Relaxed point defects in MgNiGe2O6 (R3)

Each is one defect in a periodic cell, named by the atoms that it adds and removes. Nearby atoms may have rearranged, and its site needn't be the most stable one. Unless it was free, the lattice is the bulk crystal's, which may come from another functional.

One O vacancy (Ge28Mg14Ni14O83), relaxed in r2SCAN+U:
139
Lattice="7.3984 -1.4238 9.1707 -4.9323 -5.6953 9.1707 0 0 -27.5122" pbc="T T T"
O -0.59 -1.3 -24.164
O -1.628 -2.666 -21.708
O 0.971 -1.514 -21.718
Ge -0.002 -2.853 -20.817
Ge 2.464 -1.427 -20.462
O 1.495 -2.746 -19.587
O -0.828 -1.593 -19.598
O 4.092 -1.603 -19.585
Ni -0.001 -0.009 -18.643
Ni -2.46 -4.274 -18.547
Mg -0.021 -2.856 -18.003
O -1.794 -2.937 -17.15
O 3.126 -2.925 -17.112
O 0.836 -1.254 -17.114
O 5.694 -1.272 -17.138
Ge 7.298 -1.427 -16.34
Ge 2.454 -1.429 -16.231
Ge -2.581 -4.556 -15.574
O -0.778 -4.459 -14.97
O 1.816 -2.777 -14.987
O -0.962 -1.345 -14.987
O 3.967 -1.325 -14.984
Ni 0.009 -2.853 -14.066
Ni 4.933 -2.846 -14.058
Mg 0.03 -5.694 -13.434
Mg 2.463 -1.431 -13.424
Mg 7.332 -1.434 -13.383
O -1.796 -5.773 -12.54
O 0.843 -4.099 -12.515
O -1.497 -2.951 -12.523
O 3.433 -2.955 -12.519
O 0.665 -1.503 -12.519
O 5.564 -1.502 -12.523
Ge -2.464 -4.274 -11.649
Ge 2.469 -4.28 -11.634
Ge 0.004 -2.85 -11.282
Ge 4.923 -2.86 -11.268
O -3.127 -5.622 -10.415
O 1.797 -5.628 -10.4
O -0.971 -4.175 -10.405
O 3.963 -4.185 -10.397
O 1.629 -3.031 -10.393
O -0.661 -1.352 -10.401
O 4.268 -1.352 -10.394
Ni -0.014 -5.698 -9.487
Ni 2.466 -1.43 -9.468
Mg -2.471 -4.27 -8.845
Mg 2.472 -4.278 -8.835
O -1.514 -5.788 -7.929
O 3.382 -5.843 -7.942
O 0.66 -4.362 -7.928
O -1.622 -2.677 -7.937
O 3.3 -2.686 -7.932
O 0.978 -1.523 -7.934
O 5.903 -1.54 -7.93
Ge 4.952 -2.95 -7.084
Ge 0.01 -2.841 -7.058
Ge -0.03 -5.683 -6.69
Ge 2.497 -1.438 -6.689
Ge 7.38 -1.437 -6.697
O -3.309 -5.879 -5.817
O 1.653 -5.904 -5.837
O -0.661 -4.195 -5.804
O 4.275 -4.236 -5.804
O 1.501 -2.754 -5.816
O -0.828 -1.605 -5.816
O 4.111 -1.627 -5.815
Ni -2.474 -4.278 -4.89
Ni 2.475 -4.276 -4.901
Ni 0.017 -0.006 -4.893
Mg 0.003 -2.852 -4.254
Mg 4.933 -2.855 -4.275
O 3.305 -5.543 -3.374
O 0.966 -4.386 -3.358
O -1.804 -2.928 -3.354
O 3.128 -2.935 -3.353
O 0.839 -1.255 -3.351
O 5.766 -1.253 -3.353
O -1.639 -5.523 -3.348
Ge -0.013 -5.697 -2.462
Ge 2.469 -1.427 -2.472
Ge 7.394 -1.428 -2.473
Ge -2.474 -4.275 -2.11
Ge 2.462 -4.276 -2.117
Ge 0.01 -0.005 -2.105
O -3.436 -5.598 -1.229
O 1.497 -5.603 -1.237
O -0.84 -4.45 -1.228
O 4.093 -4.457 -1.243
O 1.803 -2.78 -1.233
O -0.969 -1.33 -1.23
O 3.968 -1.334 -1.235
Ni 0.002 -2.855 -0.312
Ni 4.938 -2.853 -0.308
Mg -4.926 -5.696 0.334
Mg 0.012 -5.714 0.344
Mg 2.483 -1.426 0.319
O -1.787 -5.772 1.238
O 3.13 -5.778 1.229
O 0.846 -4.093 1.235
O 3.443 -2.955 1.227
O -1.484 -2.934 1.243
O 0.676 -1.492 1.234
O 5.602 -1.503 1.237
Ge -2.452 -4.276 2.115
Ge 2.483 -4.279 2.109
Ge 0.024 -2.852 2.474
Ge 4.94 -2.845 2.474
O 1.652 -2.997 3.349
O -3.107 -5.622 3.356
O 1.806 -5.614 3.352
O -0.951 -4.16 3.358
O 3.97 -4.175 3.351
O 4.278 -1.353 3.363
Ni 0.002 -5.71 4.276
Ni 2.484 -1.387 4.273
Mg -2.462 -4.275 4.92
Mg 2.464 -4.27 4.91
O -1.496 -5.801 5.816
O 3.429 -5.795 5.819
O 0.663 -4.348 5.813
O 3.299 -2.669 5.807
O 5.908 -1.528 5.817
Ge 4.935 -2.847 6.685
Ge -0.004 -5.695 7.061
O -3.295 -5.877 7.945
O 1.628 -5.876 7.938
O -0.666 -4.198 7.937
O 4.261 -4.195 7.931
Ni 2.454 -4.273 8.861
Mg 4.902 -2.882 9.47
O -1.636 -5.557 10.432
O 3.321 -5.518 10.4
O 0.981 -4.375 10.395
Ge -0.001 -5.682 11.275
Ge 2.476 -4.278 11.643
O 1.524 -5.609 12.515
O 4.114 -4.444 12.522
O 3.133 -5.778 14.993
